Relaxed structures: KInH

In KInH, one K atom in 8 was replaced by Na, Sr or Ba. All runs used one cell of 24 atoms, in which the atoms and the lattice relaxed.

KInH (R-3m), relaxed in r2SCAN (VASP):
{"group": "R-3m", "cell": {"a": 5.121, "c": 20.881}, "sites": [["H", "6c", 0, 0, 0.2315], ["In", "6c", 0, 0, 0.3234], ["K", "6c", 0, 0, 0.0997]]}

KInH (R-3m), relaxed in GAM (VASP):
{"group": "R-3m", "cell": {"a": 5.364, "c": 21.125}, "sites": [["H", "6c", 0, 0, 0.2297], ["In", "6c", 0, 0, 0.3235], ["K", "6c", 0, 0, 0.1004]]}

Na substituting for K in KInH (R-3m), 1 in 8, relaxed in r2SCAN (VASP):
{"group": "R3m", "cell": {"a": 10.194, "c": 20.736}, "sites": [["H", "3a", 0, 0, 0.269], ["H", "3a", 0, 0, 0.7307], ["H", "9b", 0.0023, 0.5012, 0.2702], ["H", "9b", 0.1688, 0.3375, 0.0653], ["In", "3a", 0, 0, 0.1766], ["In", "3a", 0, 0, 0.8242], ["In", "9b", 0.0019, 0.501, 0.1784], ["In", "9b", 0.1667, 0.3335, 0.1575], ["K", "3a", 0, 0, 0.3999], ["K", "9b", 0.0055, 0.5028, 0.3995], ["K", "9b", 0.1672, 0.3344, 0.9343], ["Na", "3a", 0, 0, 0.5843]]}

Na substituting for K in KInH (R-3m), 1 in 8, relaxed in PBEsol (VASP):
{"group": "R3m", "cell": {"a": 10.11, "c": 20.576}, "sites": [["H", "3a", 0, 0, 0.2692], ["H", "3a", 0, 0, 0.7307], ["H", "9b", 0.0009, 0.5004, 0.2703], ["H", "9b", 0.1687, 0.3374, 0.0651], ["In", "3a", 0, 0, 0.1762], ["In", "3a", 0, 0, 0.8248], ["In", "9b", 0.0001, 0.5, 0.8246], ["In", "9b", 0.0016, 0.5008, 0.1778], ["K", "3a", 0, 0, 0.4], ["K", "9b", 0.0059, 0.5029, 0.3995], ["K", "9b", 0.1671, 0.3342, 0.9343], ["Na", "3a", 0, 0, 0.5846]]}

Sr substituting for K in KInH (R-3m), 1 in 8, relaxed in r2SCAN (VASP):
{"group": "R3m", "cell": {"a": 10.294, "c": 20.638}, "sites": [["H", "3a", 0, 0, 0.266], ["H", "3a", 0, 0, 0.7314], ["H", "9b", 0.0356, 0.5178, 0.2704], ["H", "9b", 0.1705, 0.341, 0.0647], ["In", "3a", 0, 0, 0.1732], ["In", "3a", 0, 0, 0.8281], ["In", "9b", 0.0039, 0.502, 0.1772], ["In", "9b", 0.1673, 0.3346, 0.1568], ["K", "3a", 0, 0, 0.3968], ["K", "9b", 0.002, 0.501, 0.4015], ["K", "9b", 0.1706, 0.3413, 0.9337], ["Sr", "3a", 0, 0, 0.5916]]}

Sr substituting for K in KInH (R-3m), 1 in 8, relaxed in PBEsol (VASP):
{"group": "R3m", "cell": {"a": 10.169, "c": 20.528}, "sites": [["H", "3a", 0, 0, 0.2664], ["H", "3a", 0, 0, 0.7316], ["H", "9b", 0.0363, 0.5182, 0.2706], ["H", "9b", 0.1705, 0.341, 0.0645], ["In", "3a", 0, 0, 0.1732], ["In", "3a", 0, 0, 0.8281], ["In", "9b", 0.0031, 0.5015, 0.1772], ["In", "9b", 0.1671, 0.3342, 0.157], ["K", "3a", 0, 0, 0.3971], ["K", "9b", 0.0031, 0.5016, 0.4011], ["K", "9b", 0.1708, 0.3415, 0.9338], ["Sr", "3a", 0, 0, 0.591]]}

Sr substituting for K in KInH (R-3m), 1 in 8, relaxed in GAM (VASP):
{"group": "R3m", "cell": {"a": 10.859, "c": 20.706}, "sites": [["H", "3a", 0, 0, 0.2653], ["H", "3a", 0, 0, 0.7341], ["H", "9b", 0.0551, 0.5275, 0.2731], ["H", "9b", 0.1734, 0.3469, 0.0612], ["In", "3a", 0, 0, 0.1692], ["In", "3a", 0, 0, 0.8345], ["In", "9b", 0.007, 0.5035, 0.1788], ["In", "9b", 0.1681, 0.3362, 0.1552], ["K", "3a", 0, 0, 0.3994], ["K", "9b", 0.0093, 0.5047, 0.4013], ["K", "9b", 0.1754, 0.3509, 0.9329], ["Sr", "3a", 0, 0, 0.5901]]}

Ba substituting for K in KInH (R-3m), 1 in 8, relaxed in r2SCAN (VASP) (doubtful):
{"group": "R3m", "cell": {"a": 10.311, "c": 20.834}, "sites": [["Ba", "3a", 0, 0, 0.5947], ["H", "3a", 0, 0, 0.2677], ["H", "3a", 0, 0, 0.7316], ["H", "9b", 0.016, 0.508, 0.2684], ["H", "9b", 0.1668, 0.3337, 0.0659], ["In", "3a", 0, 0, 0.1763], ["In", "3a", 0, 0, 0.8248], ["In", "9b", 0.0002, 0.5001, 0.1755], ["In", "9b", 0.0013, 0.5007, 0.824], ["K", "3a", 0, 0, 0.3986], ["K", "9b", 0.1678, 0.3356, 0.7345], ["K", "9b", 0.169, 0.3381, 0.9337]]}

Ba substituting for K in KInH (R-3m), 1 in 8, relaxed in PBEsol (VASP):
{"group": "R3m", "cell": {"a": 10.191, "c": 20.682}, "sites": [["Ba", "3a", 0, 0, 0.5943], ["H", "3a", 0, 0, 0.2679], ["H", "3a", 0, 0, 0.7313], ["H", "9b", 0.0184, 0.5092, 0.2687], ["H", "9b", 0.1671, 0.3341, 0.0657], ["In", "3a", 0, 0, 0.1759], ["In", "3a", 0, 0, 0.8251], ["In", "9b", 0.0004, 0.5002, 0.1755], ["In", "9b", 0.0012, 0.5006, 0.8243], ["K", "3a", 0, 0, 0.3988], ["K", "9b", 0.1674, 0.3348, 0.7343], ["K", "9b", 0.1694, 0.3388, 0.9338]]}

Ba substituting for K in KInH (R-3m), 1 in 8, relaxed in GAM (VASP):
{"group": "R3m", "cell": {"a": 10.857, "c": 20.939}, "sites": [["Ba", "3a", 0, 0, 0.5927], ["H", "3a", 0, 0, 0.2685], ["H", "3a", 0, 0, 0.7321], ["H", "9b", 0.0308, 0.5154, 0.2711], ["H", "9b", 0.1683, 0.3366, 0.0628], ["In", "3a", 0, 0, 0.1739], ["In", "3a", 0, 0, 0.8283], ["In", "9b", 0.0018, 0.5009, 0.1764], ["In", "9b", 0.1671, 0.3341, 0.1563], ["K", "3a", 0, 0, 0.4007], ["K", "9b", 0.1667, 0.3335, 0.7344], ["K", "9b", 0.1722, 0.3443, 0.9336]]}
